Relaxed structures from a DFT study of H at the coincidence interface of Rh(111) with N-terminated TiN(111)

They can include metastable forms and reference structures, such as a clean host or a free molecule. Learned potentials proposed many of the starting structures, and made any amorphous part.

A periodic cell (HN52Rh96Ti39), relaxed in r2SCAN with the first 42 atoms held:
188
Lattice="10.7495 0 0 -5.3747 9.3093 0 -5.3747 3.1031 21.6533" pbc="T T T"
Ti 5.374 3.112 17.783
Ti -2.484 3.81 17.783
Ti 0.38 4.551 17.793
Ti 3.301 5.223 17.793
Ti -4.519 5.936 17.786
Ti -1.626 6.723 17.834
Ti 1.259 7.416 17.793
Ti -6.606 8.067 17.834
Ti -0.823 9.596 17.786
Ti -8.7 10.267 17.783
Ti -5.842 10.967 17.786
Ti -2.952 11.709 17.834
Ti -3.728 8.833 17.927
N 0.761 2.892 18.72
N 3.7 3.566 18.724
N -1.254 5.034 18.724
N 1.647 5.73 18.673
N -6.202 6.382 18.72
N -0.368 7.916 18.72
N 2.494 8.59 18.724
N -3.282 7.118 18.843
N -5.437 9.304 18.843
N -2.466 10.077 18.843
N -4.146 4.289 18.853
N 0.416 10.743 18.853
N -7.455 11.467 18.853
Rh -2.357 3.338 20.601
Rh 0.396 3.372 20.629
Rh 3.08 3.438 20.626
Rh -5.03 3.458 20.601
Rh -1.055 5.634 20.626
Rh -6.436 5.826 20.629
Rh -3.788 5.757 20.551
Rh -2.447 7.959 20.623
Rh 0.23 7.992 20.629
Rh -7.835 8.117 20.626
Rh -5.126 8.16 20.623
Rh -1.035 10.319 20.551
Rh -9.172 10.393 20.601
Rh -6.362 10.422 20.551
Rh -3.612 10.38 20.623
Rh 1.647 5.73 20.652
Rh 2.975 1.827 1.137
Rh 0.289 1.859 1.137
Rh 1.61 4.163 1.132
Rh -2.398 6.532 1.136
Rh 0.307 6.547 1.131
Rh 3.024 6.483 1.131
Rh 5.679 6.489 1.137
Rh -1.026 8.843 1.138
Rh 4.363 8.832 1.135
Rh 5.685 1.847 1.158
Rh 8.368 1.859 1.158
Rh 4.32 4.141 1.154
Rh -1.064 4.21 1.154
Rh 7.015 4.176 1.158
Rh -3.729 8.835 1.158
Rh 1.687 8.839 1.153
Rh -1.036 1.071 3.332
Rh 1.647 1.077 3.327
Rh 4.33 1.079 3.333
Rh 7.024 1.072 3.341
Rh -2.378 3.408 3.341
Rh 0.309 3.406 3.325
Rh 2.985 3.406 3.338
Rh 5.674 3.406 3.34
Rh -3.723 5.738 3.332
Rh -1.034 5.739 3.337
Rh 1.648 5.732 3.328
Rh 4.332 5.733 3.325
Rh -5.068 8.058 3.326
Rh -2.382 8.062 3.325
Rh 0.304 8.055 3.325
Rh 2.995 8.053 3.34
Rh -1.044 2.62 5.522
Rh 1.646 2.624 5.527
Rh 4.339 2.627 5.535
Rh 7.025 2.626 5.533
Rh -2.385 4.955 5.525
Rh 0.302 4.953 5.519
Rh 2.998 4.955 5.519
Rh 5.686 4.958 5.521
Rh -3.724 7.284 5.533
Rh -1.037 7.29 5.526
Rh 1.65 7.29 5.517
Rh 4.341 7.284 5.526
Rh -5.069 9.608 5.531
Rh -2.383 9.613 5.533
Rh 0.302 9.619 5.521
Rh 2.992 9.614 5.533
Rh 0.322 1.827 7.723
Rh 8.367 1.803 7.734
Rh 2.994 1.871 7.723
Rh 5.649 1.877 7.732
Rh -0.993 4.143 7.695
Rh 1.659 4.185 7.704
Rh 4.349 4.22 7.71
Rh 7.033 4.187 7.71
Rh -2.365 6.527 7.709
Rh 0.312 6.506 7.704
Rh 2.986 6.513 7.704
Rh 5.688 6.539 7.726
Rh -3.724 8.837 7.702
Rh -1.063 8.84 7.724
Rh 1.611 8.831 7.708
Rh 4.326 8.822 7.718
H -2.442 4.809 8.913
Rh 0.394 3.338 9.894
Rh 3.066 3.472 9.889
Rh 5.73 3.502 9.904
Rh -0.994 5.651 9.917
Rh 1.651 5.732 9.867
Rh 4.348 5.832 9.896
Rh -2.415 8.028 9.914
Rh 0.22 8.026 9.896
Rh -5.096 8.125 9.917
Rh 2.901 8.091 9.89
Rh -6.442 10.332 9.936
Rh -3.651 10.38 9.919
Rh 1.534 10.389 9.893
Rh -2.319 3.261 9.963
Rh -3.688 5.741 10.023
Rh -1.041 10.452 9.963
N -2.027 2.156 11.709
N -4.181 4.345 11.684
N -3.314 7.17 11.668
N -5.381 9.301 11.67
N -2.501 10.025 11.671
N 0.385 10.696 11.683
N 0.793 2.871 11.801
N 3.658 3.543 11.802
N -1.256 5.077 11.815
N 1.645 5.731 11.848
N 4.543 6.424 11.801
N -0.408 7.896 11.796
N 2.531 8.57 11.8
Ti 7.015 2.631 12.602
Ti 4.111 1.862 12.735
Ti -0.851 3.395 12.698
Ti 2.031 4.045 12.728
Ti 4.913 4.735 12.692
Ti -0.009 6.24 12.732
Ti 2.909 6.911 12.729
Ti -4.976 7.649 12.737
Ti -2.086 8.348 12.74
Ti 0.867 9.063 12.686
Ti -6.992 9.804 12.734
Ti -4.137 10.503 12.736
Ti -2.935 5.525 12.755
N 5.373 3.101 14.025
N -2.499 3.819 14.029
N 2.058 10.274 14.027
N 2.468 2.375 14.069
N 0.4 4.535 14.09
N 3.3 5.248 14.088
N -4.553 5.978 14.06
N -1.672 6.695 14.071
N 1.234 7.406 14.087
N -6.612 8.119 14.071
N -3.731 8.832 14.061
N -0.846 9.55 14.055
N -5.792 10.972 14.06
Ti -4.149 4.282 15.237
Ti 0.42 10.746 15.233
Ti -7.464 11.473 15.236
Ti 0.798 2.846 15.265
Ti 3.716 3.553 15.261
Ti -1.274 5.026 15.264
Ti 1.647 5.73 15.262
Ti -6.183 6.435 15.263
Ti -3.312 7.179 15.292
Ti -0.428 7.906 15.262
Ti 2.493 8.612 15.259
Ti -5.371 9.297 15.289
Ti -2.506 10.022 15.29
N 2.057 4.055 16.436
N -0.011 6.212 16.436
N 2.891 6.925 16.435
N -3.73 2.627 16.462
N -0.848 3.34 16.455
N 4.961 4.766 16.455
N -2.908 5.484 16.468
N -4.962 7.644 16.501
N -2.083 8.36 16.5
N 0.822 9.084 16.453
N -7.041 9.797 16.466
N -4.143 10.494 16.5
N -1.24 11.219 16.466

A periodic cell (HN52Rh96Ti39), relaxed in r2SCAN with the first 42 atoms held:
188
Lattice="10.7495 0 0 -5.3747 9.3093 0 -5.3747 3.1031 21.6533" pbc="T T T"
Ti 5.374 3.112 17.783
Ti -2.484 3.81 17.783
Ti 0.38 4.551 17.793
Ti 3.301 5.223 17.793
Ti -4.519 5.936 17.786
Ti -1.626 6.723 17.834
Ti 1.259 7.416 17.793
Ti -6.606 8.067 17.834
Ti -0.823 9.596 17.786
Ti -8.7 10.267 17.783
Ti -5.842 10.967 17.786
Ti -2.952 11.709 17.834
Ti -3.728 8.833 17.927
N 0.761 2.892 18.72
N 3.7 3.566 18.724
N -1.254 5.034 18.724
N 1.647 5.73 18.673
N -6.202 6.382 18.72
N -0.368 7.916 18.72
N 2.494 8.59 18.724
N -3.282 7.118 18.843
N -5.437 9.304 18.843
N -2.466 10.077 18.843
N -4.146 4.289 18.853
N 0.416 10.743 18.853
N -7.455 11.467 18.853
Rh -2.357 3.338 20.601
Rh 0.396 3.372 20.629
Rh 3.08 3.438 20.626
Rh -5.03 3.458 20.601
Rh -1.055 5.634 20.626
Rh -6.436 5.826 20.629
Rh -3.788 5.757 20.551
Rh -2.447 7.959 20.623
Rh 0.23 7.992 20.629
Rh -7.835 8.117 20.626
Rh -5.126 8.16 20.623
Rh -1.035 10.319 20.551
Rh -9.172 10.393 20.601
Rh -6.362 10.422 20.551
Rh -3.612 10.38 20.623
Rh 1.647 5.73 20.652
Rh 2.973 1.827 1.137
Rh 0.288 1.859 1.138
Rh 1.609 4.162 1.132
Rh -2.399 6.532 1.137
Rh 0.306 6.546 1.131
Rh 3.022 6.481 1.131
Rh 5.677 6.489 1.137
Rh -1.028 8.842 1.138
Rh 4.362 8.831 1.137
Rh 5.684 1.846 1.158
Rh 8.367 1.858 1.158
Rh 4.319 4.14 1.154
Rh -1.066 4.21 1.154
Rh 7.014 4.175 1.158
Rh -3.729 8.834 1.158
Rh 1.686 8.839 1.154
Rh -1.039 1.07 3.332
Rh 1.644 1.075 3.327
Rh 4.327 1.077 3.332
Rh 7.022 1.07 3.341
Rh -2.38 3.408 3.341
Rh 0.306 3.405 3.327
Rh 2.982 3.404 3.339
Rh 5.671 3.406 3.34
Rh -3.725 5.736 3.332
Rh -1.038 5.738 3.339
Rh 1.646 5.731 3.33
Rh 4.331 5.733 3.326
Rh -5.07 8.057 3.327
Rh -2.385 8.06 3.327
Rh 0.302 8.054 3.326
Rh 2.994 8.051 3.339
Rh -1.046 2.622 5.524
Rh 1.641 2.622 5.528
Rh 4.334 2.627 5.534
Rh 7.02 2.627 5.526
Rh -2.387 4.953 5.534
Rh 0.299 4.951 5.518
Rh 2.993 4.954 5.519
Rh 5.683 4.953 5.524
Rh -3.727 7.283 5.533
Rh -1.043 7.288 5.528
Rh 1.644 7.286 5.518
Rh 4.338 7.281 5.528
Rh -5.073 9.607 5.533
Rh -2.388 9.611 5.533
Rh 0.3 9.616 5.524
Rh 2.988 9.612 5.535
Rh 0.317 1.829 7.724
Rh 8.386 1.8 7.719
Rh 2.983 1.87 7.723
Rh 5.62 1.861 7.719
Rh -3.695 4.225 7.719
Rh -1.011 4.155 7.71
Rh 1.652 4.184 7.705
Rh 4.338 4.221 7.71
Rh -2.367 6.504 7.723
Rh 0.3 6.5 7.705
Rh 2.982 6.511 7.705
Rh 5.691 6.532 7.724
Rh -3.729 8.833 7.7
Rh -1.07 8.834 7.724
Rh 1.608 8.819 7.711
Rh 4.321 8.819 7.722
H 7.023 2.627 8.86
Rh -2.301 3.299 9.95
Rh 0.38 3.346 9.892
Rh 3.06 3.469 9.889
Rh 5.722 3.531 9.947
Rh -1.021 5.636 9.89
Rh 1.646 5.731 9.867
Rh 4.343 5.83 9.893
Rh -2.422 8.012 9.914
Rh 0.211 8.018 9.893
Rh -5.098 8.116 9.915
Rh 2.896 8.088 9.891
Rh -3.671 10.379 9.915
Rh 1.511 10.364 9.949
Rh -3.667 5.739 9.966
Rh -6.441 10.33 9.961
Rh -1.08 10.435 9.961
N -2.021 2.158 11.702
N -4.174 4.342 11.7
N -3.31 7.171 11.665
N -5.378 9.303 11.666
N -2.496 10.028 11.665
N 0.386 10.695 11.702
N 0.796 2.872 11.798
N 3.661 3.541 11.8
N -1.257 5.081 11.8
N 1.647 5.731 11.847
N 4.546 6.425 11.798
N -0.404 7.897 11.798
N 2.535 8.571 11.801
Ti 7.022 2.629 12.615
Ti 4.115 1.861 12.738
Ti -0.85 3.398 12.691
Ti 2.034 4.045 12.726
Ti 4.916 4.736 12.69
Ti -2.939 5.527 12.74
Ti -0.008 6.239 12.728
Ti 2.912 6.911 12.728
Ti -4.973 7.65 12.737
Ti -2.082 8.348 12.737
Ti 0.872 9.062 12.692
Ti -6.987 9.805 12.739
Ti -4.132 10.504 12.736
N 5.373 3.101 14.029
N -2.495 3.819 14.028
N 2.062 10.274 14.029
N 2.469 2.377 14.069
N 0.401 4.537 14.087
N 3.303 5.249 14.087
N -4.551 5.979 14.058
N -1.669 6.695 14.069
N 1.236 7.405 14.087
N -6.609 8.12 14.07
N -3.728 8.834 14.059
N -0.844 9.549 14.058
N -5.789 10.973 14.059
Ti -4.146 4.283 15.236
Ti 0.422 10.747 15.236
Ti -7.46 11.472 15.236
Ti 0.799 2.848 15.263
Ti 3.717 3.554 15.26
Ti -1.273 5.026 15.261
Ti 1.647 5.73 15.262
Ti -6.183 6.437 15.262
Ti -3.31 7.181 15.29
Ti -0.426 7.907 15.262
Ti 2.496 8.612 15.26
Ti -5.369 9.297 15.289
Ti -2.505 10.023 15.29
N 2.058 4.055 16.436
N -0.01 6.212 16.436
N 2.892 6.925 16.435
N -3.728 2.628 16.462
N -0.847 3.341 16.454
N 4.962 4.767 16.454
N -2.907 5.484 16.467
N -4.96 7.645 16.5
N -2.082 8.36 16.5
N 0.823 9.084 16.454
N -7.04 9.797 16.466
N -4.142 10.495 16.5
N -1.239 11.219 16.467

A periodic cell (HN52Rh95Ti39), relaxed in r2SCAN with the first 42 atoms held:
187
Lattice="10.7495 0 0 -5.3747 9.3093 0 -5.3747 3.1031 21.6533" pbc="T T T"
Ti 5.374 3.112 17.783
Ti -2.484 3.81 17.783
Ti 0.38 4.551 17.793
Ti 3.301 5.223 17.793
Ti -4.519 5.936 17.786
Ti -1.626 6.723 17.834
Ti 1.259 7.416 17.793
Ti -6.606 8.067 17.834
Ti -0.823 9.596 17.786
Ti -8.7 10.267 17.783
Ti -5.842 10.967 17.786
Ti -2.952 11.709 17.834
Ti -3.728 8.833 17.927
N 0.761 2.892 18.72
N 3.7 3.566 18.724
N -1.254 5.034 18.724
N 1.647 5.73 18.673
N -6.202 6.382 18.72
N -0.368 7.916 18.72
N 2.494 8.59 18.724
N -3.282 7.118 18.843
N -5.437 9.304 18.843
N -2.466 10.077 18.843
N -4.146 4.289 18.853
N 0.416 10.743 18.853
N -7.455 11.467 18.853
Rh -2.357 3.338 20.601
Rh 0.396 3.372 20.629
Rh 3.08 3.438 20.626
Rh -5.03 3.458 20.601
Rh -1.055 5.634 20.626
Rh -6.436 5.826 20.629
Rh -3.788 5.757 20.551
Rh -2.447 7.959 20.623
Rh 0.23 7.992 20.629
Rh -7.835 8.117 20.626
Rh -5.126 8.16 20.623
Rh -1.035 10.319 20.551
Rh -9.172 10.393 20.601
Rh -6.362 10.422 20.551
Rh -3.612 10.38 20.623
Rh 1.647 5.73 20.652
Rh 2.989 1.823 1.141
Rh 0.303 1.857 1.142
Rh 1.628 4.159 1.146
Rh -2.383 6.527 1.139
Rh 0.322 6.541 1.137
Rh 3.036 6.479 1.136
Rh 5.692 6.485 1.14
Rh -1.013 8.838 1.139
Rh 4.377 8.828 1.139
Rh 5.699 1.843 1.16
Rh 8.381 1.854 1.161
Rh 4.333 4.138 1.157
Rh -1.045 4.205 1.159
Rh 7.031 4.172 1.16
Rh -3.714 8.83 1.161
Rh 1.699 8.836 1.156
Rh -1.014 1.062 3.336
Rh 1.672 1.066 3.332
Rh 4.356 1.07 3.336
Rh -2.354 3.402 3.344
Rh 0.332 3.394 3.345
Rh 3.014 3.397 3.35
Rh 5.703 3.4 3.342
Rh -3.697 5.73 3.338
Rh -1.012 5.731 3.346
Rh 1.673 5.729 3.343
Rh 4.358 5.729 3.33
Rh 0.328 8.05 3.33
Rh 3.02 8.046 3.341
Rh -5.044 8.051 3.332
Rh -2.358 8.054 3.331
Rh 7.049 1.066 3.352
Rh -1.008 2.612 5.525
Rh 1.683 2.614 5.538
Rh 4.373 2.619 5.532
Rh 7.056 2.616 5.545
Rh -2.352 4.942 5.544
Rh 0.339 4.94 5.53
Rh 3.035 4.946 5.531
Rh 5.72 4.946 5.528
Rh -3.689 7.276 5.542
Rh -1.004 7.279 5.535
Rh 1.678 7.279 5.525
Rh 4.372 7.277 5.537
Rh -5.035 9.6 5.54
Rh -2.342 9.604 5.544
Rh 0.34 9.609 5.534
Rh 3.022 9.608 5.546
Rh -2.327 1.816 7.748
Rh 0.371 1.814 7.734
Rh 3.063 1.859 7.735
Rh -0.969 4.134 7.718
Rh -3.642 4.184 7.743
Rh 1.71 4.166 7.715
Rh 4.404 4.197 7.717
Rh -5.013 6.521 7.73
Rh -2.325 6.49 7.731
Rh 0.347 6.484 7.709
Rh 3.022 6.51 7.712
Rh -3.677 8.829 7.713
Rh -1.023 8.825 7.737
Rh 1.661 8.836 7.748
Rh 4.361 8.821 7.733
Rh 5.745 1.869 7.766
H 0.608 9.939 9.092
Rh -2.294 3.279 9.89
Rh 0.435 3.324 9.889
Rh 3.138 3.437 9.886
Rh 5.813 3.49 9.927
Rh -0.974 5.617 9.894
Rh 1.692 5.716 9.868
Rh 4.39 5.811 9.896
Rh -2.375 7.997 9.923
Rh 0.26 7.985 9.906
Rh -5.048 8.116 9.922
Rh 2.959 8.084 9.877
Rh -6.406 10.334 9.945
Rh -3.559 10.367 9.921
Rh -3.626 5.7 9.965
Rh -0.825 10.429 10.038
N -2.081 2.143 11.633
N -4.194 4.347 11.684
N -3.327 7.172 11.664
N -5.4 9.302 11.664
N -2.526 10.019 11.692
N 0.335 10.739 11.71
N 0.779 2.875 11.801
N 3.641 3.56 11.815
N -1.274 5.075 11.795
N 1.632 5.734 11.845
N 4.529 6.432 11.796
N -0.431 7.887 11.792
N 2.476 8.589 11.756
Ti 6.979 2.619 12.579
Ti 4.08 1.874 12.731
Ti -0.885 3.381 12.665
Ti 2.01 4.054 12.733
Ti 4.897 4.749 12.702
Ti -2.954 5.519 12.744
Ti -0.025 6.234 12.727
Ti 2.89 6.935 12.715
Ti -4.99 7.655 12.735
Ti -2.109 8.347 12.743
Ti 0.827 9.082 12.661
Ti -7.043 9.812 12.69
Ti -4.164 10.504 12.728
N 5.353 3.105 14.034
N -2.511 3.819 14.017
N 2.04 10.277 14.015
N -5.818 10.974 14.045
N 2.443 2.382 14.078
N 0.382 4.537 14.082
N 3.286 5.256 14.085
N -4.566 5.98 14.057
N -1.683 6.696 14.067
N 1.218 7.413 14.078
N -6.632 8.125 14.055
N -3.748 8.835 14.062
N -0.865 9.557 14.058
Ti -4.154 4.285 15.238
Ti 2.481 8.616 15.249
Ti 0.409 10.751 15.232
Ti -7.473 11.478 15.224
Ti 0.78 2.854 15.261
Ti 3.704 3.558 15.262
Ti -1.282 5.029 15.255
Ti 1.637 5.736 15.258
Ti -6.197 6.437 15.261
Ti -3.325 7.179 15.291
Ti -0.435 7.906 15.261
Ti -5.391 9.3 15.28
Ti -2.522 10.024 15.29
N 2.046 4.057 16.434
N -0.019 6.215 16.434
N 2.882 6.929 16.431
N -3.737 2.628 16.459
N -0.857 3.34 16.452
N 4.953 4.769 16.453
N -2.915 5.485 16.466
N -4.971 7.647 16.497
N -2.092 8.362 16.498
N 0.814 9.087 16.45
N -7.051 9.8 16.46
N -4.154 10.497 16.496
N -1.249 11.221 16.466

A slab (HN52Rh96Ti39), relaxed in r2SCAN with the first 42 atoms held:
188
Lattice="10.7495 0 0 -5.3747 9.3093 0 0 0 32.72" pbc="T T F"
Ti 4.55 0.288 12.48
Ti 7.422 0.958 12.477
Ti -0.469 1.658 12.48
Ti 2.421 2.4 12.529
Ti 5.373 3.112 12.477
Ti 8.263 3.81 12.477
Ti 0.378 4.551 12.488
Ti 3.299 5.223 12.488
Ti 6.228 5.936 12.48
Ti -1.627 6.724 12.529
Ti 1.257 7.416 12.488
Ti 4.141 8.067 12.529
Ti -3.73 8.833 12.622
N 0.759 2.892 13.415
N 3.698 3.566 13.418
N -1.256 5.034 13.418
N 1.645 5.73 13.367
N 4.545 6.382 13.415
N -0.37 7.916 13.415
N 2.493 8.59 13.418
N 2.907 0.768 13.537
N 5.789 1.435 13.547
N 8.667 2.158 13.547
N 6.601 4.289 13.547
N -3.284 7.118 13.537
N 5.31 9.304 13.537
Rh 4.339 1.011 15.246
Rh 9.76 1.114 15.246
Rh 6.96 5.757 15.246
Rh 1.761 1.071 15.317
Rh 6.95 1.084 15.296
Rh 8.39 3.339 15.296
Rh 0.394 3.373 15.324
Rh 3.078 3.438 15.32
Rh 5.717 3.459 15.296
Rh -1.057 5.635 15.32
Rh 1.645 5.73 15.347
Rh 4.311 5.826 15.324
Rh -2.448 7.959 15.317
Rh 0.228 7.992 15.324
Rh 2.913 8.118 15.32
Rh 5.621 8.16 15.317
H 2.874 0.709 5.443
N -0.002 0.015 6.52
N 2.882 0.715 6.463
N 5.764 1.441 6.508
N 8.673 2.147 6.501
N 0.816 2.845 6.511
N 3.723 3.567 6.509
N 6.608 4.302 6.501
N -1.25 5.014 6.502
N 1.649 5.72 6.497
N 4.549 6.455 6.503
N -3.302 7.173 6.52
N -0.441 7.876 6.511
N 2.465 8.595 6.502
Ti 9.075 0.48 7.284
Ti 1.173 1.211 7.34
Ti 4.169 1.949 7.329
Ti 7.026 2.633 7.274
Ti -0.845 3.349 7.278
Ti 2.061 4.055 7.275
Ti 4.958 4.787 7.276
Ti -2.904 5.485 7.285
Ti -0.001 6.195 7.274
Ti 2.887 6.922 7.268
Ti 5.779 7.643 7.295
Ti -2.06 8.296 7.341
Ti 0.817 9.068 7.277
N 4.524 0.242 8.804
N 7.434 0.952 8.79
N -0.415 1.667 8.8
N 2.47 2.375 8.804
N 5.362 3.1 8.785
N 8.26 3.821 8.787
N 0.409 4.535 8.792
N 3.3 5.253 8.793
N 6.193 5.974 8.803
N -1.666 6.695 8.798
N 1.227 7.402 8.793
N 4.134 8.115 8.804
N -3.724 8.84 8.82
Ti 5.798 1.428 9.945
Ti 8.676 2.16 9.936
Ti 0.806 2.876 9.945
Ti 6.593 4.28 9.936
Ti -1.276 5.036 9.939
Ti 1.644 5.733 9.91
Ti 4.54 6.433 9.931
Ti -0.409 7.893 9.947
Ti 2.497 8.605 9.935
Ti 2.88 0.713 9.969
Ti 3.708 3.559 9.95
Ti -3.324 7.167 9.982
Ti 5.375 9.302 9.984
N -0.843 3.339 11.144
N 2.056 4.057 11.124
N 4.96 4.772 11.145
N -0.011 6.21 11.123
N 2.889 6.923 11.123
N 0.818 9.079 11.147
N 9.082 0.484 11.16
N 1.232 1.188 11.188
N 4.133 1.913 11.162
N 7.021 2.628 11.159
N -2.904 5.484 11.159
N 5.785 7.645 11.187
N -2.084 8.357 11.187
Rh 0.301 0.331 17.488
Rh 3.015 0.275 17.488
Rh 5.671 0.282 17.49
Rh 8.345 0.318 17.491
Rh -1.033 2.628 17.49
Rh 1.678 2.627 17.507
Rh 4.356 2.625 17.49
Rh 7.016 2.622 17.514
Rh -2.401 4.925 17.49
Rh 0.304 4.943 17.511
Rh 2.988 4.959 17.511
Rh 5.662 4.959 17.49
Rh -1.059 7.244 17.506
Rh -3.765 7.261 17.487
Rh 1.633 7.276 17.51
Rh 4.307 7.307 17.507
Rh 0.296 1.838 19.682
Rh 2.983 1.839 19.692
Rh 5.669 1.842 19.683
Rh 8.357 1.843 19.683
Rh -1.052 4.17 19.687
Rh 1.639 4.167 19.698
Rh 4.328 4.169 19.687
Rh 7.012 4.171 19.683
Rh -2.397 6.499 19.691
Rh 0.29 6.5 19.698
Rh 2.985 6.501 19.698
Rh 5.673 6.502 19.682
Rh -3.737 8.825 19.685
Rh -1.054 8.826 19.682
Rh 1.638 8.828 19.688
Rh 4.328 8.829 19.692
Rh 1.637 1.065 21.897
Rh 4.326 1.062 21.894
Rh 7.013 1.066 21.897
Rh 9.699 1.068 21.894
Rh 0.291 3.395 21.892
Rh 2.981 3.39 21.896
Rh 5.668 3.39 21.896
Rh 8.353 3.393 21.897
Rh -1.052 5.719 21.895
Rh 1.637 5.719 21.896
Rh 4.322 5.716 21.892
Rh 7.008 5.719 21.893
Rh -2.394 8.046 21.896
Rh 0.297 8.047 21.893
Rh 2.981 8.049 21.896
Rh 5.667 8.046 21.896
Rh 0.29 0.288 24.075
Rh 2.977 0.286 24.075
Rh 5.666 0.286 24.075
Rh 8.355 0.288 24.076
Rh -1.054 2.616 24.075
Rh 1.632 2.614 24.074
Rh 4.32 2.611 24.075
Rh 7.008 2.614 24.076
Rh -2.4 4.944 24.075
Rh 0.288 4.943 24.078
Rh 2.977 4.94 24.078
Rh 5.663 4.942 24.074
Rh -3.743 7.27 24.075
Rh -1.054 7.27 24.074
Rh 1.635 7.27 24.079
Rh 4.321 7.268 24.074
Rh 0.292 1.838 26.227
Rh 2.981 1.837 26.227
Rh 5.668 1.839 26.228
Rh 8.353 1.838 26.229
Rh -1.052 4.165 26.229
Rh 1.636 4.164 26.227
Rh 4.324 4.165 26.228
Rh 7.011 4.164 26.229
Rh -2.396 6.492 26.227
Rh 0.291 6.493 26.228
Rh 2.98 6.493 26.228
Rh 5.667 6.492 26.227
Rh -3.739 8.82 26.227
Rh -1.051 8.82 26.227
Rh 1.636 8.821 26.229
Rh 4.323 8.821 26.228
